Relaxed structures: F-43m SiGe(110) on Fm-3m RbCl(100)

5 cells of SiGe(110) on 5 of RbCl(100), with [1-12] along [001]; the film is strained by +4.2% and −4.8% in the plane and +0.0% along its normal. The learned potential PET-MAD placed the film on the substrate, for up to three pairs of terminations. DFT then relaxed up to 6 Å on each side of the interface, with the rest of the substrate held and the rest of the film rigid, and the same atoms of each slab alone.

The interface (Cl30Ge60H10Rb30Si60), relaxed in r2SCAN+rVV10:
190
Lattice="4.634 4.634 0 -13.902 9.268 0 0 0 56" pbc="T T F"
Cl -0.005 0.005 6.677
Rb -2.32 2.321 6.68
Rb 2.314 2.321 6.68
Cl -4.639 4.639 6.677
Cl -0.005 4.639 6.677
Rb -6.954 6.955 6.68
Rb -2.32 6.955 6.68
Cl -9.273 9.273 6.677
Cl -4.639 9.273 6.677
Rb -6.954 11.589 6.68
Rb 0.008 0.008 9.937
Cl -2.314 2.325 9.927
Cl 2.32 2.325 9.927
Rb -4.626 4.642 9.937
Rb 0.008 4.642 9.937
Cl -6.948 6.959 9.927
Cl -2.314 6.959 9.927
Rb -9.26 9.276 9.937
Rb -4.626 9.276 9.937
Cl -6.948 11.592 9.927
Cl 0 0 13.222
Rb -2.317 2.317 13.222
Rb 2.317 2.317 13.222
Cl -4.634 4.634 13.222
Cl 0 4.634 13.222
Rb -6.951 6.951 13.222
Rb -2.317 6.951 13.222
Cl -9.268 9.268 13.222
Cl -4.634 9.268 13.222
Rb -6.951 11.585 13.222
Rb 0 0 16.499
Cl -2.317 2.317 16.499
Cl 2.317 2.317 16.499
Rb -4.634 4.634 16.499
Rb 0 4.634 16.499
Cl -6.951 6.951 16.499
Cl -2.317 6.951 16.499
Rb -9.268 9.268 16.499
Rb -4.634 9.268 16.499
Cl -6.951 11.585 16.499
Cl -13.871 9.275 19.744
Rb -2.34 2.288 19.769
Cl -4.665 4.601 19.824
Cl -0.021 4.603 19.796
Rb -6.93 6.946 19.824
Rb -2.337 6.909 19.81
Cl -9.214 9.292 19.775
Cl -4.617 9.267 19.817
Rb -11.562 11.6 19.766
Rb -6.902 11.614 19.788
Cl -2.365 2.224 22.991
Rb -13.83 9.286 22.965
Rb -9.152 9.37 23.02
Cl -11.526 11.627 23.002
Rb -4.681 4.522 23.138
Rb -0.031 4.518 23.085
Cl -2.38 6.829 23.098
Rb -4.62 9.309 23.1
Cl -6.834 11.69 23.068
Cl -6.892 6.944 23.161
Ge 0.363 6.855 26.23
Ge -3.334 7.75 26.194
Ge -7.062 8.652 26.195
Ge -0.567 1.303 26.277
Ge -10.784 9.587 26.282
Si -1.74 6.159 27.04
Si -5.434 7.08 27.037
Si 1.958 5.251 27.058
Si -9.145 8.006 27.08
Si -12.885 8.947 27.099
Si -0.791 2.465 28.445
Si -4.51 3.366 28.427
Si -3.601 8.897 28.416
Si -7.309 9.831 28.406
Si -10.999 10.795 28.429
Ge 1.409 3.426 28.497
Ge -2.312 4.345 28.491
Ge -6.029 5.251 28.474
Ge -5.097 10.795 28.487
Ge -8.793 11.735 28.503
Ge -0.877 1.113 30.447
Ge 0.043 6.671 30.445
Ge -3.669 7.591 30.447
Ge -7.374 8.519 30.441
Ge -11.075 9.453 30.443
Si 1.593 4.805 30.474
Si -2.121 5.724 30.471
Si -5.834 6.638 30.457
Si -9.539 7.565 30.457
Si -8.604 13.138 30.466
Si -0.72 2.474 32.419
Si -4.428 3.4 32.419
Ge 1.429 3.408 32.419
Ge -2.278 4.335 32.419
Ge -5.985 5.261 32.419
Si -3.501 8.961 32.419
Si -7.208 9.888 32.419
Si -10.915 10.815 32.419
Ge -5.058 10.822 32.419
Ge -8.765 11.749 32.419
Ge -0.887 1.091 34.374
Si 1.597 4.791 34.374
Si -2.111 5.717 34.374
Si -5.818 6.644 34.374
Ge 0.039 6.652 34.374
Si -9.525 7.571 34.374
Ge -3.668 7.579 34.374
Ge -7.375 8.505 34.374
Ge -11.082 9.432 34.374
Si -8.598 13.132 34.374
Si -0.72 2.474 36.33
Si -4.428 3.4 36.33
Ge 1.429 3.408 36.33
Ge -2.278 4.335 36.33
Ge -5.985 5.261 36.33
Si -3.501 8.961 36.33
Si -7.208 9.888 36.33
Si -10.915 10.815 36.33
Ge -5.058 10.822 36.33
Ge -8.765 11.749 36.33
Ge -0.887 1.091 38.285
Si 1.597 4.791 38.286
Si -2.111 5.717 38.286
Si -5.818 6.644 38.286
Ge 0.039 6.652 38.285
Si -9.525 7.571 38.286
Ge -3.668 7.579 38.285
Ge -7.375 8.505 38.285
Ge -11.082 9.432 38.285
Si -8.598 13.132 38.286
Si -0.72 2.474 40.241
Si -4.428 3.4 40.241
Ge 1.429 3.408 40.241
Ge -2.278 4.335 40.241
Ge -5.985 5.261 40.241
Si -3.501 8.961 40.241
Si -7.208 9.888 40.241
Si -10.915 10.815 40.241
Ge -5.058 10.822 40.241
Ge -8.765 11.749 40.241
Ge -0.887 1.091 42.196
Si 1.597 4.791 42.197
Si -2.111 5.717 42.197
Si -5.818 6.644 42.197
Ge 0.039 6.652 42.196
Si -9.525 7.571 42.197
Ge -3.668 7.579 42.196
Ge -7.375 8.505 42.196
Ge -11.082 9.432 42.196
Si -8.598 13.132 42.197
Si -0.717 2.474 44.15
Si -4.425 3.401 44.15
Ge 1.433 3.409 44.148
Ge -2.274 4.336 44.148
Ge -5.982 5.263 44.148
Si -3.498 8.962 44.15
Si -7.205 9.888 44.15
Si -10.912 10.815 44.15
Ge -5.055 10.823 44.148
Ge -8.762 11.75 44.148
Ge -0.881 1.089 46.101
Si 1.602 4.793 46.102
Si -2.105 5.72 46.102
Si -5.812 6.647 46.102
Ge 0.046 6.65 46.101
Si -9.519 7.574 46.102
Ge -3.661 7.577 46.101
Ge -7.369 8.503 46.101
Ge -11.076 9.43 46.101
Si -8.593 13.135 46.102
Si -0.726 2.494 48.027
Si -4.434 3.421 48.027
Ge 1.44 3.382 48.014
Ge -2.267 4.309 48.014
Ge -5.974 5.236 48.014
Si -3.507 8.982 48.027
Si -7.214 9.909 48.027
Si -10.921 10.836 48.027
Ge -5.047 10.797 48.014
Ge -8.755 11.723 48.014
H -0.979 1.662 49.241
H -0.053 7.223 49.241
H -3.76 8.15 49.241
H -7.467 9.076 49.241
H -11.174 10.003 49.241
H 1.698 4.23 49.273
H -2.009 5.157 49.273
H -5.716 6.083 49.273
H -9.423 7.01 49.273
H -8.496 12.571 49.273

The strained slab of F-43m SiGe(110) alone (Ge60H10Si60), relaxed in r2SCAN+rVV10:
130
Lattice="4.634 4.634 0 -13.902 9.268 0 0 0 38.4" pbc="T T F"
Ge -0.604 1.269 7.69
Ge 0.324 6.83 7.69
Ge -3.384 7.757 7.69
Ge -7.092 8.684 7.69
Ge -10.799 9.611 7.69
Si 1.929 5.236 8.521
Si -1.778 6.163 8.521
Si -5.485 7.09 8.521
Si -9.193 8.016 8.522
Si -12.9 8.943 8.522
Si -0.784 2.436 9.876
Si -4.491 3.363 9.875
Ge 1.414 3.396 9.949
Ge -2.293 4.323 9.949
Ge -6 5.25 9.949
Si -3.565 8.924 9.876
Si -7.272 9.85 9.876
Si -10.98 10.776 9.876
Ge -5.074 10.81 9.95
Ge -8.782 11.737 9.949
Ge -0.875 1.106 11.897
Si 1.596 4.791 11.921
Si -2.11 5.717 11.921
Si -5.817 6.645 11.921
Ge 0.053 6.668 11.896
Si -9.526 7.572 11.921
Ge -3.653 7.594 11.896
Ge -7.362 8.52 11.897
Ge -11.07 9.447 11.897
Si -8.6 13.132 11.921
Si -0.708 2.468 13.875
Si -4.415 3.394 13.875
Ge 1.441 3.402 13.875
Ge -2.266 4.329 13.875
Ge -5.973 5.256 13.875
Si -3.489 8.955 13.875
Si -7.196 9.882 13.875
Si -10.903 10.809 13.875
Ge -5.046 10.817 13.875
Ge -8.753 11.743 13.875
Ge -0.876 1.085 15.831
Si 1.609 4.785 15.831
Si -2.099 5.712 15.831
Si -5.806 6.638 15.831
Ge 0.051 6.646 15.831
Si -9.513 7.565 15.831
Ge -3.656 7.573 15.831
Ge -7.363 8.5 15.831
Ge -11.07 9.426 15.831
Si -8.586 13.126 15.831
Si -0.708 2.468 17.787
Si -4.415 3.394 17.787
Ge 1.441 3.402 17.786
Ge -2.266 4.329 17.786
Ge -5.973 5.256 17.786
Si -3.489 8.955 17.787
Si -7.196 9.882 17.787
Si -10.903 10.809 17.787
Ge -5.046 10.817 17.786
Ge -8.753 11.743 17.786
Ge -0.876 1.085 19.742
Si 1.609 4.785 19.742
Si -2.099 5.712 19.742
Si -5.806 6.638 19.742
Ge 0.051 6.646 19.742
Si -9.513 7.565 19.742
Ge -3.656 7.573 19.742
Ge -7.363 8.5 19.742
Ge -11.07 9.426 19.742
Si -8.586 13.126 19.742
Si -0.708 2.468 21.698
Si -4.415 3.394 21.698
Ge 1.441 3.402 21.697
Ge -2.266 4.329 21.697
Ge -5.973 5.256 21.697
Si -3.489 8.955 21.698
Si -7.196 9.882 21.698
Si -10.903 10.809 21.698
Ge -5.046 10.817 21.697
Ge -8.753 11.743 21.697
Ge -0.876 1.085 23.653
Si 1.609 4.785 23.653
Si -2.099 5.712 23.653
Si -5.806 6.638 23.653
Ge 0.051 6.646 23.653
Si -9.513 7.565 23.653
Ge -3.656 7.573 23.653
Ge -7.363 8.5 23.653
Ge -11.07 9.426 23.653
Si -8.586 13.126 23.653
Si -0.706 2.468 25.606
Si -4.413 3.395 25.606
Ge 1.445 3.403 25.604
Ge -2.262 4.33 25.604
Ge -5.97 5.257 25.604
Si -3.486 8.956 25.606
Si -7.193 9.883 25.606
Si -10.9 10.809 25.606
Ge -5.043 10.818 25.604
Ge -8.75 11.745 25.604
Ge -0.869 1.083 27.557
Si 1.614 4.788 27.558
Si -2.093 5.714 27.558
Si -5.8 6.641 27.558
Ge 0.058 6.644 27.557
Si -9.507 7.568 27.558
Ge -3.649 7.571 27.557
Ge -7.356 8.498 27.557
Ge -11.064 9.424 27.557
Si -8.581 13.129 27.558
Si -0.715 2.489 29.484
Si -4.422 3.415 29.484
Ge 1.452 3.376 29.471
Ge -2.255 4.303 29.471
Ge -5.962 5.23 29.471
Si -3.495 8.976 29.484
Si -7.202 9.903 29.484
Si -10.909 10.83 29.484
Ge -5.035 10.791 29.471
Ge -8.742 11.718 29.471
H -0.967 1.656 30.697
H 1.711 4.224 30.729
H -1.997 5.151 30.729
H -5.704 6.078 30.729
H -9.411 7.005 30.729
H -0.041 7.217 30.697
H -3.748 8.144 30.697
H -7.455 9.07 30.697
H -11.162 9.997 30.697
H -8.484 12.565 30.729
